Relaxed structures: Fm-3m Ni(111) on I4/mmm VNi3(112)

4 cells of Ni(111) on 1 of VNi3(112), with [1-21] along [11-1]; the film is strained by +1.8% and +0.4% in the plane and −1.2% along its normal. The learned potential PET-MAD placed the film on the substrate, for up to three pairs of terminations. DFT then relaxed up to 6 Å on each side of the interface, with the rest of the substrate held and the rest of the film rigid, and the same atoms of each slab alone.

The interface (42 Ni and 6 V atoms), relaxed in r2SCAN+rVV10:
48
Lattice="4.325 0 0 0 4.9271 0 0 0 35.84" pbc="T T F"
Ni 1.639 0 6.957
Ni 3.796 1.215 6.981
V 1.658 2.464 7.041
Ni 3.796 3.714 6.982
V 3.041 0 8.926
Ni 0.896 1.237 8.986
Ni 3.06 2.464 8.958
Ni 0.896 3.687 8.986
Ni 0.129 0.001 10.99
Ni 2.299 1.23 10.983
V 0.136 2.463 11.004
Ni 2.299 3.695 10.984
V 1.524 0 12.985
Ni 3.686 1.231 13.002
Ni 1.526 2.463 12.99
Ni 3.686 3.696 13.002
Ni 2.91 0 15.019
Ni 0.765 1.233 15.002
V 2.941 2.464 15.03
Ni 0.765 3.695 15.002
V 0.014 0.001 17
Ni 2.174 1.238 17.012
Ni 4.313 2.464 17.014
Ni 2.174 3.69 17.012
Ni 1.398 0.001 19.019
Ni 3.577 1.236 19.009
Ni 1.433 2.465 19.017
Ni 3.577 3.693 19.009
Ni 2.861 0.001 21.006
Ni 0.686 1.235 20.991
Ni 2.84 2.465 21.028
Ni 0.686 3.695 20.991
Ni 4.293 0.001 22.985
Ni 2.122 1.23 22.988
Ni 4.283 2.465 22.975
Ni 2.122 3.7 22.988
Ni 1.394 0.002 24.977
Ni 3.557 1.233 24.977
Ni 1.394 2.465 24.977
Ni 3.557 3.697 24.977
Ni 2.836 0.002 26.955
Ni 0.673 1.233 26.955
Ni 2.836 2.465 26.955
Ni 0.673 3.697 26.955
Ni 4.278 0.002 28.934
Ni 2.115 1.233 28.934
Ni 4.278 2.465 28.934
Ni 2.115 3.697 28.934

The slab of I4/mmm VNi3(112) alone (18 Ni and 6 V atoms), relaxed in r2SCAN+rVV10:
24
Lattice="4.325 0 0 0 4.9271 0 0 0 24" pbc="T T F"
Ni 1.639 0 6.964
Ni 3.796 1.215 6.987
V 1.658 2.464 7.048
Ni 3.796 3.714 6.989
V 3.041 0 8.934
Ni 0.896 1.237 8.993
Ni 3.06 2.464 8.965
Ni 0.896 3.687 8.993
Ni 0.129 0.001 10.997
Ni 2.299 1.23 10.99
V 0.136 2.463 11.011
Ni 2.299 3.695 10.991
Ni 3.682 1.234 13.014
Ni 1.532 2.463 13.003
Ni 3.682 3.693 13.014
V 1.519 4.926 12.99
Ni 2.923 0 15.044
Ni 0.762 1.234 15.015
Ni 0.761 3.693 15.015
V 2.955 2.463 15.097
V 0.011 0 16.948
Ni 2.2 1.269 17.021
Ni 2.2 3.658 17.021
Ni 0.011 2.464 17.07

The strained slab of Fm-3m Ni(111) alone (24 Ni atoms), relaxed in r2SCAN+rVV10:
24
Lattice="4.325 0 0 0 4.9271 0 0 0 23.04" pbc="T T F"
Ni 1.423 0.002 6.576
Ni 3.586 1.234 6.576
Ni 1.423 2.466 6.576
Ni 3.586 3.698 6.576
Ni 2.855 0.002 8.537
Ni 0.692 1.234 8.537
Ni 2.855 2.466 8.537
Ni 0.692 3.698 8.537
Ni 4.295 0.002 10.517
Ni 2.132 1.234 10.517
Ni 4.295 2.466 10.517
Ni 2.132 3.698 10.517
Ni 1.411 0.002 12.509
Ni 3.573 1.234 12.509
Ni 1.411 2.466 12.509
Ni 3.573 3.698 12.509
Ni 2.852 0.002 14.487
Ni 0.69 1.234 14.487
Ni 2.852 2.466 14.487
Ni 0.69 3.698 14.487
Ni 4.294 0.002 16.466
Ni 2.131 1.234 16.466
Ni 4.294 2.466 16.466
Ni 2.131 3.698 16.466
